Relaxed crystal structures

Sr(OH)Cl (P63mc), relaxed in r2SCAN+rVV10:
{"group": "P6_3mc", "cell": {"a": 4.101, "c": 9.886}, "sites": [["Sr", "2b", "1/3", "2/3", 0], ["O", "2b", "1/3", "2/3", 0.5647], ["H", "2b", "1/3", "2/3", 0.6623], ["Cl", "2a", 0, 0, 0.3081]]}

Sr(OH)F·H2O (Pmc21), relaxed in r2SCAN+rVV10:
{"group": "Pmc2_1", "cell": {"a": 3.621, "b": 6.109, "c": 6.2}, "sites": [["Sr", "2a", 0, 0.1425, 0], ["F", "2b", 0.5, 0.9536, 0.2269], ["O", "2b", 0.5, 0.4407, 0.0168], ["O", "2a", 0, 0.2675, 0.4013], ["H", "2b", 0.5, 0.4854, 0.1665], ["H", "4c", 0.2129, 0.3622, 0.4433]]}

Sr(OH)F·H2O (Cm), relaxed in r2SCAN+rVV10:
{"group": "Cm", "cell": {"a": 6.977, "b": 4.086, "c": 5.571, "beta": 99.06}, "sites": [["Sr", "2a", 0, 0, 0], ["O", "2a", 0.3568, 0, 0.1349], ["H", "2a", 0.3603, 0, 0.3082], ["F", "2a", 0.6529, 0, 0.7778], ["O", "2a", 0.0612, 0, 0.4853], ["H", "4b", 0.1188, 0.1942, 0.5721]]}

Sr(OH)F·2H2O (Pmc21), relaxed in r2SCAN+rVV10:
{"group": "Pmc2_1", "cell": {"a": 3.688, "b": 8.637, "c": 5.982}, "sites": [["Sr", "2a", 0, 0.11, 0], ["F", "2b", 0.5, 0.9764, 0.2326], ["O", "2b", 0.5, 0.3114, 0.0231], ["O", "2a", 0, 0.1892, 0.4293], ["O", "2b", 0.5, 0.3816, 0.5877], ["H", "2b", 0.5, 0.3234, 0.1832], ["H", "4c", 0.2052, 0.2524, 0.482], ["H", "2b", 0.5, 0.3724, 0.7518], ["H", "2b", 0.5, 0.4943, 0.5496]]}

Sr(OH)F (P63mc), relaxed in r2SCAN+rVV10:
{"group": "P6_3mc", "cell": {"a": 4.073, "c": 7.21}, "sites": [["Sr", "2b", "1/3", "2/3", 0], ["O", "2a", 0, 0, 0.1094], ["H", "2a", 0, 0, 0.2425], ["F", "2b", "1/3", "2/3", 0.3509]]}

Sr(OH)2 (Imm2), relaxed in r2SCAN+rVV10:
{"group": "Imm2", "cell": {"a": 4.493, "b": 6.34, "c": 3.945}, "sites": [["Sr", "2a", 0, 0, 0], ["O", "4d", 0, 0.2615, 0.5053], ["H", "4d", 0, 0.3359, 0.7184]]}

Sr(OH)F·2H2O (Cmc21), relaxed in r2SCAN+rVV10:
{"group": "Cmc2_1", "cell": {"a": 3.638, "b": 15.482, "c": 6.208}, "sites": [["Sr", "4a", 0, 0.0541, 0], ["F", "4a", 0, 0.4847, 0.2256], ["O", "4a", 0, 0.1062, 0.3944], ["O", "4a", 0, 0.6749, -0.0081], ["O", "4a", 0, 0.7137, 0.5427], ["H", "4a", 0, 0.6991, 0.6954], ["H", "8b", 0.2133, 0.1426, 0.4408], ["H", "8b", 0.2112, 0.7187, 0.0183]]}
